Relaxed point defects in Zn3Mg5O8 (I4/mmm)

Each is one defect in a periodic cell, named by the atoms that it adds and removes. Nearby atoms may have rearranged, and its site needn't be the most stable one. Unless it was free, the lattice is the bulk crystal's, which may come from another functional.

One O vacancy (Mg30O47Zn18, charge +2), loosely relaxed in r2SCAN:
95
Lattice="5.9844 0 -8.4563 8.9767 2.9922 4.2282 2.9922 -8.9767 -4.2282" pbc="T T T"
O 9.012 -6.026 -10.624
Mg 10.472 -7.48 -10.368
O 7.488 -7.492 -8.457
Zn 14.929 -6.001 -8.468
O 7.494 -4.473 -8.462
O 10.457 -4.501 -8.471
O 13.493 -4.485 -8.473
Mg 8.987 -3.009 -8.464
Zn 11.973 -3.004 -8.46
O 7.485 -1.439 -8.459
O 10.442 -7.496 -8.397
Zn 8.967 -5.98 -8.427
Zn 11.973 -5.978 -8.427
O 14.972 -5.994 -6.371
Mg 7.497 -4.465 -6.352
Mg 13.469 -4.49 -6.365
Mg 16.46 -4.492 -6.353
O 8.978 -2.977 -6.383
O 11.969 -2.999 -6.359
O 14.978 -2.993 -6.384
Mg 13.458 -1.504 -6.354
O 6.008 0.025 -6.359
O 8.932 0.037 -6.4
Mg 7.469 -7.479 -6.332
O 5.951 -6.015 -6.276
O 8.959 -5.978 -6.321
O 11.966 -5.986 -6.324
Mg 4.486 -4.498 -6.34
Mg 10.476 -4.487 -6.345
O 5.982 -2.993 -6.339
Mg 7.482 -1.488 -6.343
Mg 10.479 -1.508 -6.348
O 11.949 -0.006 -6.334
Mg 11.964 -5.989 -4.253
O 13.46 -4.505 -4.289
Zn 11.959 -2.988 -4.262
Zn 14.968 -2.986 -4.268
O 7.374 -7.464 -4.227
Zn 9.004 -5.967 -4.229
Mg 6.123 -5.845 -4.229
O 4.506 -4.583 -4.229
O 7.514 -4.453 -4.229
O 10.512 -4.491 -4.221
Zn 6.001 -2.966 -4.223
Zn 8.991 -2.973 -4.232
O 4.502 -1.484 -4.229
O 7.468 -1.458 -4.233
O 10.485 -1.485 -4.231
O 13.442 -1.508 -4.226
Mg 5.973 -0.001 -4.197
Zn 8.979 -0.013 -4.198
Mg 11.953 -0.013 -4.233
Zn 14.942 -0.031 -4.224
O 10.457 1.469 -4.24
O 13.42 1.452 -4.231
Zn 14.848 2.875 -4.228
Mg 13.469 -4.485 -2.317
O 5.948 -6.022 -2.188
Mg 7.467 -7.484 -2.122
O 8.975 -5.986 -2.121
O 11.997 -5.953 -2.094
Mg 4.493 -4.499 -2.12
Mg 7.502 -4.472 -2.107
Mg 10.482 -4.485 -2.117
O 2.991 -2.993 -2.099
O 5.989 -3.006 -2.129
O 8.996 -2.99 -2.083
O 12.012 -3.031 -2.061
Mg 4.497 -1.512 -2.117
Mg 7.483 -1.494 -2.106
Mg 10.461 -1.488 -2.115
O 2.95 0.034 -2.069
O 5.963 -0.001 -2.114
O 8.971 0 -2.1
O 11.962 -0.016 -2.128
Mg 7.473 1.495 -2.094
Mg 10.461 1.492 -2.115
Mg 13.446 1.474 -2.113
O 10.542 -4.484 -0.006
Mg 8.968 -2.982 -0.004
Zn 11.882 -2.901 -0.002
O 4.486 -1.539 -0.01
O 7.491 -1.513 0
O 10.448 -1.49 0.004
Zn 3.088 -0.096 -0.005
Zn 6.001 -0.012 0.001
Zn 8.969 0.003 0.003
Zn 11.962 0.022 -0.005
O 7.481 1.52 0.015
O 10.46 1.527 0.008
Zn 11.975 2.985 -0.038
Mg 10.463 -1.482 2.111
O 8.968 0.009 2.13
Mg 7.458 1.478 2.107
Mg 10.464 1.5 2.112

One O vacancy (Mg30O47Zn18, charge +1, atomic moments summing to 0.5 μB), relaxed in r2SCAN:
95
Lattice="5.9844 0 -8.4563 8.9767 2.9922 4.2282 2.9922 -8.9767 -4.2282" pbc="T T T"
O 8.994 -6.01 -10.59
Mg 10.467 -7.486 -10.448
O 7.488 -7.493 -8.456
Zn 14.948 -5.993 -8.463
O 7.495 -4.474 -8.46
O 10.459 -4.483 -8.464
O 13.483 -4.48 -8.465
Mg 8.981 -2.995 -8.462
O 7.488 -1.49 -8.459
O 10.452 -7.496 -8.427
Zn 8.971 -5.98 -8.443
Zn 11.973 -5.98 -8.441
O 14.965 -5.99 -6.354
Mg 13.467 -4.487 -6.355
O 8.973 -2.986 -6.374
O 11.967 -2.992 -6.354
O 14.971 -2.993 -6.372
Mg 13.463 -1.498 -6.351
O 8.952 0.02 -6.365
Mg 7.471 -7.48 -6.338
O 5.961 -6.005 -6.295
O 8.965 -5.981 -6.335
O 11.968 -5.985 -6.324
Mg 4.488 -4.494 -6.342
Mg 7.487 -4.478 -6.349
Mg 10.473 -4.485 -6.346
Mg 16.456 -4.494 -6.347
O 5.984 -2.996 -6.337
Mg 7.479 -1.494 -6.34
Mg 10.469 -1.499 -6.35
O 5.993 0.009 -6.328
O 11.957 -0.002 -6.327
O 13.455 -4.502 -4.262
O 7.415 -7.462 -4.229
Zn 8.99 -5.976 -4.232
Mg 11.965 -5.989 -4.247
Mg 6.065 -5.903 -4.228
O 4.506 -4.549 -4.228
O 7.488 -4.478 -4.228
O 10.496 -4.497 -4.228
Zn 5.99 -2.98 -4.223
Zn 8.984 -2.981 -4.23
Zn 11.959 -2.99 -4.249
Zn 14.966 -2.983 -4.249
O 4.5 -1.488 -4.226
O 7.466 -1.473 -4.228
O 10.487 -1.484 -4.231
O 13.447 -1.493 -4.229
Mg 5.976 -0.004 -4.21
Zn 8.979 -0.013 -4.21
Mg 11.964 -0.004 -4.233
Zn 14.952 -0.013 -4.228
O 10.472 1.475 -4.236
O 13.45 1.48 -4.232
Zn 14.942 2.966 -4.227
O 5.961 -6.008 -2.164
Mg 13.46 -4.492 -2.24
Mg 7.474 -7.481 -2.119
O 8.972 -5.985 -2.123
O 11.979 -5.975 -2.129
Mg 4.489 -4.494 -2.116
Mg 7.49 -4.48 -2.107
Mg 10.476 -4.49 -2.119
O 2.993 -2.994 -2.097
O 5.984 -2.999 -2.118
O 8.986 -2.995 -2.087
O 11.991 -3.014 -2.096
Mg 4.488 -1.5 -2.111
Mg 7.482 -1.497 -2.109
Mg 10.471 -1.498 -2.112
O 2.966 0.017 -2.101
O 5.973 0.002 -2.127
O 8.975 -0.004 -2.106
O 11.969 -0.01 -2.136
Mg 7.477 1.495 -2.107
Mg 10.469 1.491 -2.116
Mg 13.458 1.486 -2.118
O 10.487 -4.484 -0.005
Zn 5.983 -2.989 -0.002
Mg 8.977 -2.989 0
Zn 11.956 -2.988 -0.002
O 4.462 -1.502 -0.005
O 7.494 -1.512 -0.002
O 10.471 -1.517 0
Zn 2.993 -0.012 -0.005
Zn 5.985 -0.007 -0.001
Zn 8.976 -0.002 -0.001
Zn 11.964 0.001 -0.003
O 7.483 1.514 0.002
O 10.458 1.513 0
Zn 11.971 2.985 -0.022
Mg 10.472 -1.493 2.108
O 8.974 0.002 2.114
Mg 7.47 1.488 2.109
Mg 10.467 1.493 2.109

One Mg vacancy (Mg29O48Zn18, charge -2), loosely relaxed in r2SCAN:
95
Lattice="5.9844 0 -8.4563 8.9767 2.9922 4.2282 2.9922 -8.9767 -4.2282" pbc="T T T"
Mg 13.449 -7.474 -10.564
O 8.976 -5.99 -10.57
Mg 7.484 -4.5 -10.559
Mg 7.521 -7.519 -10.523
Mg 10.439 -7.516 -10.526
O 7.381 -7.387 -8.461
O 10.576 -7.379 -8.459
Zn 8.978 -6.093 -8.457
Zn 11.987 -5.957 -8.468
Zn 14.976 -5.984 -8.452
O 7.495 -4.457 -8.457
O 10.461 -4.455 -8.465
O 13.476 -4.474 -8.461
Zn 5.996 -2.971 -8.458
Mg 8.978 -2.998 -8.461
O 7.512 -1.516 -8.478
O 5.985 -0.001 -6.475
Mg 4.509 -7.476 -6.354
Mg 7.519 -7.519 -6.396
Mg 10.476 -4.502 -6.364
O 8.987 -3.007 -6.383
O 14.954 -2.984 -6.388
Mg 13.469 -1.499 -6.353
O 5.979 -5.97 -6.312
O 8.981 -5.99 -6.346
O 11.983 -5.972 -6.31
O 14.966 -5.983 -6.346
Mg 4.491 -4.476 -6.329
Mg 7.483 -4.489 -6.347
Mg 13.479 -4.487 -6.332
O 5.985 -2.988 -6.347
O 11.972 -2.993 -6.347
Mg 4.527 -1.46 -6.296
Mg 7.446 -1.458 -6.298
Mg 10.457 -1.501 -6.339
O 8.977 0.001 -6.34
O 11.969 -0.004 -6.333
O 13.441 1.466 -4.252
O 4.519 -7.457 -4.248
O 7.454 -7.46 -4.216
Zn 3 -6.001 -4.22
Mg 5.987 -5.979 -4.233
Zn 8.969 -6.004 -4.236
Mg 11.98 -5.988 -4.24
O 4.504 -4.522 -4.228
O 7.47 -4.519 -4.237
O 10.483 -4.505 -4.229
O 13.431 -4.501 -4.227
Zn 8.993 -3.015 -4.242
Zn 11.971 -2.993 -4.231
Zn 14.954 -2.97 -4.23
Zn 5.985 -2.885 -4.235
O 4.39 -1.597 -4.234
O 7.585 -1.594 -4.233
O 10.513 -1.484 -4.239
O 13.461 -1.481 -4.236
Zn 3.097 -0.007 -4.234
Zn 8.872 0.005 -4.229
Mg 11.963 0.003 -4.226
O 10.509 1.483 -4.233
O 5.995 -5.97 -2.157
Mg 4.527 -1.46 -2.169
Mg 7.445 -1.458 -2.17
O 11.961 -0.013 -2.156
Mg 7.447 1.46 -2.168
O 8.98 -5.984 -2.115
O 11.974 -5.981 -2.133
Mg 4.49 -4.488 -2.119
Mg 7.482 -4.476 -2.135
Mg 10.473 -4.486 -2.113
O 2.986 -3.007 -2.08
O 5.989 -2.986 -2.122
O 8.988 -3.001 -2.08
O 11.971 -2.993 -2.117
Mg 1.516 -1.503 -2.129
Mg 10.464 -1.497 -2.133
O 2.997 -0.002 -2.123
O 8.977 -0.001 -2.118
Mg 10.476 1.495 -2.119
O 5.988 0.001 -1.991
Zn 11.978 -5.98 -0.016
O 10.446 -4.46 -0.015
Zn 5.979 -2.973 -0.014
Mg 8.979 -2.991 -0.005
O 4.46 -1.519 0.011
O 7.51 -1.525 0.006
O 10.464 -1.508 -0.004
Zn 2.994 0 -0.003
Zn 5.977 -0.004 0.007
Zn 8.963 0 -0.011
Zn 11.954 -0.027 0.003
O 7.508 1.528 0.015
O 10.441 1.509 -0.003
O 8.977 0 2.105
Mg 7.483 1.496 2.11

One Zn vacancy (Mg30O48Zn17, charge -2), relaxed in r2SCAN:
95
Lattice="5.9844 0 -8.4563 8.9767 2.9922 4.2282 2.9922 -8.9767 -4.2282" pbc="T T T"
Mg 10.432 -7.438 -10.626
O 8.976 -5.983 -10.457
O 10.475 -7.505 -8.451
Zn 8.966 -5.985 -8.461
Zn 11.96 -5.977 -8.468
Zn 14.963 -5.986 -8.456
O 13.459 -4.467 -8.457
Mg 8.968 -3 -8.466
O 7.496 -1.519 -8.461
O 7.479 -7.502 -8.447
O 7.481 -4.465 -8.447
O 10.47 -4.455 -8.444
O 8.977 -5.986 -6.359
Mg 16.493 -4.449 -6.395
O 5.988 -2.983 -6.359
O 8.976 -2.99 -6.369
O 14.959 -2.991 -6.373
Mg 7.472 -1.484 -6.36
Mg 7.464 -7.482 -6.343
O 5.983 -5.983 -6.318
O 11.967 -5.984 -6.322
O 14.954 -5.992 -6.332
Mg 7.464 -4.483 -6.341
Mg 10.472 -4.486 -6.345
Mg 13.479 -4.492 -6.349
O 11.968 -2.988 -6.329
Mg 10.469 -1.493 -6.341
Mg 13.48 -1.49 -6.346
O 5.986 0.006 -6.319
O 8.983 -0.003 -6.326
O 11.967 0.002 -6.321
O 4.584 -7.546 -4.231
O 7.491 -7.461 -4.236
Mg 5.91 -5.982 -4.233
Zn 8.973 -5.979 -4.224
Mg 11.976 -5.974 -4.226
O 7.486 -4.506 -4.233
O 10.473 -4.519 -4.246
O 13.464 -4.508 -4.243
O 4.581 -4.42 -4.23
Zn 5.979 -2.99 -4.234
Zn 8.984 -2.993 -4.223
Zn 11.977 -2.99 -4.226
Zn 14.961 -2.988 -4.232
O 4.501 -1.468 -4.234
O 7.455 -1.492 -4.232
O 10.469 -1.468 -4.24
O 13.463 -1.472 -4.243
Mg 5.977 0.009 -4.24
Zn 8.976 0.002 -4.231
Mg 11.974 -0.006 -4.224
Zn 14.962 0.019 -4.234
O 10.495 1.495 -4.231
O 13.45 1.471 -4.229
Mg 1.533 -4.526 -2.168
Mg 4.447 -4.526 -2.17
O 11.966 -2.992 -2.231
Mg 7.471 -7.478 -2.124
O 5.985 -5.982 -2.143
O 8.967 -5.992 -2.133
O 11.968 -5.981 -2.147
Mg 7.48 -4.487 -2.117
Mg 10.512 -4.45 -2.064
Mg 13.426 -4.448 -2.067
O 2.992 -2.994 -2.089
O 5.99 -2.983 -2.101
O 8.975 -2.991 -2.092
Mg 4.482 -1.508 -2.134
Mg 7.486 -1.497 -2.111
Mg 10.513 -1.534 -2.064
Mg 13.424 -1.533 -2.067
O 2.998 -0.009 -2.128
O 5.983 0.001 -2.143
O 8.967 0.004 -2.135
O 11.966 0 -2.145
Mg 7.482 1.495 -2.121
Mg 10.477 1.486 -2.103
Mg 13.465 1.498 -2.118
Zn 11.967 -5.849 -0.006
O 10.376 -4.554 -0.004
Zn 5.986 -2.993 -0.009
Mg 9.049 -2.992 -0.001
O 4.463 -1.5 0.001
O 7.468 -1.513 0.002
O 10.376 -1.427 -0.003
Zn 11.97 -0.126 -0.004
Zn 2.984 -0.003 -0.008
Zn 5.984 0.003 -0.003
Zn 8.982 0.004 0.003
O 7.505 1.504 -0.006
O 10.456 1.521 -0.001
Zn 11.966 2.977 -0.001
O 8.969 0.012 2.122
Mg 7.484 1.511 2.128
Mg 10.472 1.497 2.112

One interstitial O atom (Mg30O49Zn18, charge -2), loosely relaxed in r2SCAN:
97
Lattice="5.9844 0 -8.4563 8.9767 2.9922 4.2282 2.9922 -8.9767 -4.2282" pbc="T T T"
Mg 10.488 -7.465 -10.604
O 8.974 -5.978 -10.561
Mg 7.488 -7.486 -10.543
Mg 7.453 -4.476 -10.533
O 10.494 -7.473 -8.455
O 7.547 -7.345 -8.459
Zn 11.976 -5.957 -8.474
Zn 14.963 -5.98 -8.457
Zn 8.981 -5.93 -8.468
Zn 5.999 -5.983 -8.449
O 7.437 -4.479 -8.372
O 10.447 -4.485 -8.426
O 13.524 -4.509 -8.413
Zn 5.988 -2.992 -8.444
Mg 8.928 -2.996 -8.402
Zn 11.97 -2.989 -8.409
O 7.44 -1.507 -8.373
Zn 5.998 -0.005 -8.445
Mg 7.499 -7.502 -6.376
O 6.043 -6.055 -6.376
O 14.914 -5.945 -6.431
Mg 13.478 -4.492 -6.352
O 14.955 -2.979 -6.362
O 6.042 0.065 -6.374
Mg 4.499 -7.481 -6.318
Mg 10.479 -7.473 -6.34
O 8.995 -5.983 -6.318
O 11.965 -5.983 -6.318
Mg 7.465 -4.516 -6.324
Mg 10.462 -4.504 -6.334
O 5.971 -2.996 -6.328
O 8.973 -2.994 -6.336
O 11.964 -2.996 -6.34
Mg 7.466 -1.47 -6.325
Mg 10.46 -1.488 -6.33
Mg 13.463 -1.481 -6.323
O 8.996 -0.004 -6.32
O 11.952 0.002 -6.302
Mg 10.47 1.488 -6.337
O 4.472 -4.994 -4.489
O 4.485 -0.999 -4.488
Mg 6.008 -6.073 -4.258
Zn 6.037 -2.99 -4.277
Mg 6.014 0.089 -4.255
O 4.558 -7.621 -4.235
O 7.502 -7.482 -4.222
Zn 8.976 -5.999 -4.23
Mg 11.964 -5.998 -4.228
Zn 14.923 -5.941 -4.228
O 7.471 -4.511 -4.222
O 10.479 -4.526 -4.247
O 13.455 -4.533 -4.248
Zn 8.977 -2.998 -4.213
Zn 11.959 -3.005 -4.239
O 7.473 -1.477 -4.227
O 10.479 -1.482 -4.24
O 13.433 -1.488 -4.228
Zn 8.98 0.012 -4.231
Mg 11.963 -0.001 -4.219
O 10.482 1.473 -4.237
O 13.432 1.486 -4.223
O 4.491 -2.996 -3.322
Mg 4.46 -4.471 -2.167
O 11.933 -3.05 -2.23
Mg 4.479 -1.525 -2.157
O 11.952 -0.004 -2.152
O 6 -5.994 -2.139
O 8.982 -5.985 -2.109
O 11.96 -5.997 -2.144
Mg 7.498 -4.48 -2.087
Mg 10.486 -4.496 -2.13
O 9.048 -2.996 -2.099
Mg 1.469 -1.511 -2.072
Mg 7.511 -1.485 -2.086
Mg 10.488 -1.512 -2.121
Mg 13.461 -1.55 -2.127
O 2.991 -0.014 -2.11
O 6.005 0.014 -2.132
O 8.98 0.004 -2.128
Mg 10.474 1.509 -2.129
Mg 13.458 1.542 -2.123
O 2.69 -2.994 -1.837
O 6.288 -2.973 -1.831
O 10.479 -4.451 -0.012
Mg 8.968 -2.978 0
Zn 11.919 -3.038 -0.001
O 4.458 -1.497 0.032
O 10.435 -1.495 -0.008
Zn 2.995 -0.055 -0.012
Zn 5.986 -0.021 -0.005
Zn 8.979 0.007 0.024
Zn 11.906 0.005 -0.044
O 7.489 1.515 0.005
O 10.417 1.494 -0.014
O 7.54 -1.443 0.07
O 8.895 0.015 2.147
Mg 7.468 1.494 2.123

One interstitial O atom (Mg30O49Zn18, charge -1, atomic moments summing to 0.9 μB), loosely relaxed in r2SCAN:
97
Lattice="5.9844 0 -8.4563 8.9767 2.9922 4.2282 2.9922 -8.9767 -4.2282" pbc="T T T"
Mg 10.489 -7.456 -10.599
O 8.96 -5.976 -10.556
Mg 7.475 -7.475 -10.532
Mg 7.464 -4.481 -10.524
O 10.499 -7.466 -8.455
O 7.531 -7.343 -8.452
Zn 11.962 -5.955 -8.481
Zn 8.996 -5.925 -8.476
Zn 11.95 -2.991 -8.457
Zn 5.996 -5.955 -8.425
Zn 14.964 -5.988 -8.437
O 7.475 -4.451 -8.418
O 10.458 -4.468 -8.446
O 13.487 -4.481 -8.436
Zn 5.978 -2.99 -8.417
Mg 8.968 -2.991 -8.443
O 7.473 -1.53 -8.416
Zn 5.989 -0.028 -8.429
Mg 7.499 -7.509 -6.37
O 14.927 -5.951 -6.374
Mg 7.492 -4.516 -6.352
O 14.943 -2.979 -6.352
Mg 7.493 -1.465 -6.353
Mg 4.488 -7.483 -6.303
Mg 10.482 -7.462 -6.335
O 6.026 -6.026 -6.333
O 8.999 -5.977 -6.325
O 11.964 -5.974 -6.313
Mg 10.476 -4.489 -6.34
Mg 13.458 -4.478 -6.345
O 5.997 -2.993 -6.326
O 8.982 -2.99 -6.338
O 11.966 -2.99 -6.327
Mg 10.48 -1.49 -6.331
Mg 13.458 -1.49 -6.318
O 6.018 0.04 -6.33
O 9.002 -0.004 -6.325
O 11.974 -0.002 -6.292
Mg 10.489 1.48 -6.323
Mg 4.485 -4.51 -6.247
Mg 4.483 -1.476 -6.241
O 4.48 -5.051 -4.31
Zn 6.266 -2.982 -4.275
O 4.488 -0.999 -4.283
O 4.539 -7.628 -4.224
O 7.513 -7.494 -4.22
Mg 6.054 -6.109 -4.231
Zn 8.994 -6.007 -4.224
Mg 11.953 -5.98 -4.216
Zn 14.907 -5.89 -4.213
O 7.497 -4.539 -4.221
O 10.487 -4.513 -4.228
O 13.442 -4.51 -4.223
Zn 9.047 -2.997 -4.225
Zn 11.99 -2.988 -4.214
O 10.491 -1.479 -4.225
O 13.451 -1.482 -4.196
O 7.502 -1.444 -4.224
Zn 8.999 0.027 -4.232
Mg 11.982 0.001 -4.197
Mg 6.038 0.115 -4.232
O 10.495 1.481 -4.222
O 13.449 1.486 -4.194
O 4.468 -3.076 -3.889
Mg 4.471 -4.434 -2.276
Mg 4.47 -1.57 -2.287
O 11.93 -3.029 -2.162
O 6.021 -6.002 -2.129
O 8.982 -5.989 -2.098
O 11.953 -5.994 -2.129
Mg 7.483 -4.496 -2.085
Mg 10.469 -4.505 -2.114
O 8.987 -2.998 -2.096
Mg 1.48 -1.496 -2.065
Mg 7.484 -1.482 -2.089
Mg 10.462 -1.516 -2.127
O 2.977 -0.006 -2.1
O 6.024 0.023 -2.125
O 8.98 0.005 -2.106
O 11.936 0 -2.137
Mg 10.457 1.527 -2.134
O 2.866 -2.985 -1.977
O 6.099 -2.981 -2.001
O 10.441 -4.467 0.006
Zn 11.884 -3.093 0.014
Mg 8.946 -2.991 0.015
O 4.47 -1.513 0.022
O 7.492 -1.493 0.034
O 10.396 -1.526 0.004
Zn 3.011 -0.057 -0.022
Zn 5.96 -0.029 -0.017
Zn 8.904 0.004 0.027
Zn 11.654 0.013 -0.049
O 7.489 1.516 0.015
O 10.393 1.528 0.003
O 8.941 0.005 2.138
Mg 7.473 1.492 2.137

One interstitial Mg atom (Mg31O48Zn18, charge +2), loosely relaxed in r2SCAN:
97
Lattice="5.9844 0 -8.4563 8.9767 2.9922 4.2282 2.9922 -8.9767 -4.2282" pbc="T T T"
O 8.999 -6.015 -10.656
Mg 10.539 -7.461 -10.579
Mg 13.468 -7.473 -10.554
Mg 7.532 -4.512 -10.568
O 7.541 -7.547 -8.487
O 10.433 -7.527 -8.492
Zn 9.041 -6.04 -8.457
O 7.668 -4.565 -8.459
O 10.49 -4.513 -8.457
Zn 5.999 -6.228 -8.448
Zn 11.966 -5.993 -8.442
Zn 14.88 -5.974 -8.434
O 13.461 -4.462 -8.421
Mg 9.071 -3.022 -8.448
Zn 11.974 -3.009 -8.439
O 7.76 -1.521 -8.444
Mg 5.988 -1.44 -8
O 5.987 -2.914 -6.603
O 5.984 -0.056 -6.544
Mg 4.561 -7.454 -6.353
O 6.016 -5.95 -6.382
Mg 7.533 -7.5 -6.328
O 9.003 -6.011 -6.312
O 11.948 -6.005 -6.274
O 14.906 -5.974 -6.266
Mg 7.558 -4.515 -6.342
Mg 10.491 -4.52 -6.321
Mg 13.421 -4.508 -6.316
Mg 16.421 -4.489 -6.342
O 9.03 -3.026 -6.338
O 11.96 -3.021 -6.32
O 14.947 -2.975 -6.278
Mg 10.51 -1.508 -6.327
Mg 13.396 -1.526 -6.337
O 9.014 0.012 -6.31
O 11.953 -0.014 -6.294
Mg 7.697 -1.513 -6.245
O 7.467 -4.461 -4.262
O 4.57 -4.44 -4.266
Zn 14.964 -0.713 -4.301
O 7.493 -7.456 -4.229
O 4.675 -7.384 -4.239
Zn 8.986 -6.005 -4.206
Mg 11.951 -6.007 -4.174
Mg 6.051 -5.937 -4.234
Zn 3.008 -5.712 -4.218
O 10.495 -4.529 -4.176
O 13.413 -4.541 -4.176
Zn 6.009 -2.973 -4.196
Zn 8.986 -3.01 -4.198
Zn 11.914 -3.043 -4.208
Zn 2.967 -2.947 -4.183
O 13.28 -1.56 -4.189
O 4.531 -1.492 -4.242
O 7.443 -1.487 -4.248
O 10.447 -1.506 -4.192
Zn 2.974 -0.042 -4.189
Mg 5.996 -0.021 -4.222
Zn 8.972 0.012 -4.192
Mg 11.877 -0.022 -4.204
O 10.417 1.486 -4.193
O 13.186 1.478 -4.191
O 6.004 -5.964 -2.141
O 8.952 -5.966 -2.115
Mg 4.537 -4.482 -2.102
Mg 7.471 -4.479 -2.094
Mg 10.378 -4.455 -2.121
O 3.03 -3.014 -2.102
O 6.001 -2.986 -2.102
O 8.944 -2.973 -2.074
Mg 4.523 -1.497 -2.092
Mg 7.471 -1.487 -2.089
Mg 10.421 -1.488 -2.09
Mg 13.429 -1.497 -2.112
O 3.028 0.01 -2.132
O 6 -0.007 -2.131
O 8.946 -0.001 -2.09
O 11.906 -0.022 -2.076
Mg 7.477 1.483 -2.086
Mg 10.401 1.495 -2.081
O 11.966 -5.992 -1.959
O 11.952 -3.02 -2.011
Mg 1.544 -1.502 -2.047
Mg 13.251 1.484 -2.016
Zn 11.966 -5.192 -0.129
O 10.284 -4.402 0.032
Mg 8.919 -2.952 0.033
O 4.545 -1.527 0.011
O 7.506 -1.491 0.049
O 10.405 -1.469 0.047
Zn 3.075 0.009 0.013
Zn 5.994 -0.006 0.027
Zn 8.949 0.013 0.043
O 7.514 1.496 0.08
O 10.422 1.5 0.078
Mg 7.423 1.487 2.184
O 8.979 0.01 2.307

One interstitial Zn atom (Mg30O48Zn19, charge +2), loosely relaxed in r2SCAN:
97
Lattice="5.9844 0 -8.4563 8.9767 2.9922 4.2282 2.9922 -8.9767 -4.2282" pbc="T T T"
Mg 10.477 -7.517 -10.566
O 8.964 -6.011 -10.538
Zn 5.986 -5.98 -8.455
O 7.503 -4.452 -8.468
O 13.439 -4.465 -8.474
Zn 5.993 -2.993 -8.458
O 7.507 -1.539 -8.466
Zn 5.98 -0.011 -8.45
O 7.498 -7.465 -8.443
O 10.486 -7.474 -8.442
Zn 8.96 -6.002 -8.427
Zn 11.992 -6 -8.427
Zn 14.978 -5.983 -8.449
O 10.46 -4.461 -8.428
Mg 8.981 -2.994 -8.438
Zn 11.954 -3.002 -8.415
O 14.951 -5.972 -6.357
Mg 7.51 -4.534 -6.385
O 14.942 -2.998 -6.358
Mg 7.519 -1.451 -6.387
Mg 4.485 -7.477 -6.328
Mg 10.475 -7.457 -6.333
Mg 7.483 -7.443 -6.335
O 5.997 -5.986 -6.322
O 8.988 -5.98 -6.343
O 11.965 -5.968 -6.318
Mg 4.5 -4.518 -6.328
Mg 10.482 -4.494 -6.332
Mg 13.462 -4.473 -6.329
Mg 16.449 -4.493 -6.333
O 5.998 -2.991 -6.276
O 8.968 -2.993 -6.327
O 11.964 -2.99 -6.314
Mg 4.502 -1.466 -6.331
Mg 10.488 -1.489 -6.328
Mg 13.46 -1.511 -6.318
Mg 16.434 -1.533 -6.334
O 6.004 0 -6.323
O 8.998 0 -6.344
O 11.99 -0.001 -6.307
Mg 10.488 1.489 -6.326
Zn 6.54 -2.983 -4.374
O 4.496 -7.496 -4.216
O 7.474 -7.485 -4.217
Mg 6.004 -6.043 -4.223
Zn 8.996 -6.008 -4.213
Mg 11.954 -5.954 -4.213
Zn 14.947 -5.915 -4.216
O 4.494 -4.703 -4.24
O 7.516 -4.604 -4.22
O 10.501 -4.514 -4.218
O 13.453 -4.49 -4.215
Zn 9.141 -3.012 -4.241
Zn 12.012 -2.991 -4.217
O 10.509 -1.469 -4.226
O 13.474 -1.463 -4.203
O 7.536 -1.374 -4.213
O 4.511 -1.278 -4.245
Zn 9.016 0.035 -4.229
Mg 11.99 0 -4.219
Mg 6.017 0.063 -4.224
O 10.506 1.475 -4.219
O 13.473 1.46 -4.201
Zn 4.381 -2.989 -3.618
O 5.928 -2.989 -2.247
Mg 10.43 -1.579 -2.181
Mg 10.443 1.583 -2.172
O 5.998 -6.018 -2.113
O 8.983 -5.999 -2.086
O 11.966 -5.984 -2.116
Mg 7.493 -4.534 -2.109
Mg 10.476 -4.516 -2.1
O 3.026 -2.997 -2.149
O 8.938 -3.01 -2.131
O 11.951 -2.999 -2.123
Mg 7.487 -1.471 -2.111
O 2.99 0.022 -2.077
O 6.011 0.034 -2.108
O 9.011 0.007 -2.052
O 11.967 -0.002 -2.107
Mg 4.496 -4.702 -1.945
Mg 4.508 -1.283 -1.938
Zn 11.285 -0.005 -0.285
O 10.441 -4.483 0.004
Zn 11.941 -3.059 0.007
Mg 8.934 -3.03 0.001
O 10.384 -1.618 0.001
O 4.478 -1.524 0.035
O 7.439 -1.544 -0.018
Zn 2.969 0.018 0.029
Zn 8.77 -0.007 0.025
O 7.478 1.535 0.015
O 10.415 1.62 0.012
Zn 5.962 0.032 0.053
O 8.991 -0.006 2.074
Mg 7.488 1.506 2.146
Mg 10.461 1.525 2.123
